Relaxed crystal structures

Ag3O (P-31m), relaxed in PBEsol:
{"group": "P-31m", "cell": {"a": 5.226, "c": 4.995}, "sites": [["Ag", "6k", 0.314, 0, 0.282], ["O", "2c", "1/3", "2/3", 0]]}

Ba3O (R-3), relaxed in r2SCAN:
{"group": "R-3", "cell": {"a": 7.367, "c": 20.927}, "sites": [["Ba", "18f", 0.3662, -0.0005, 0.072], ["O", "6c", 0, 0, 0.3331]]}
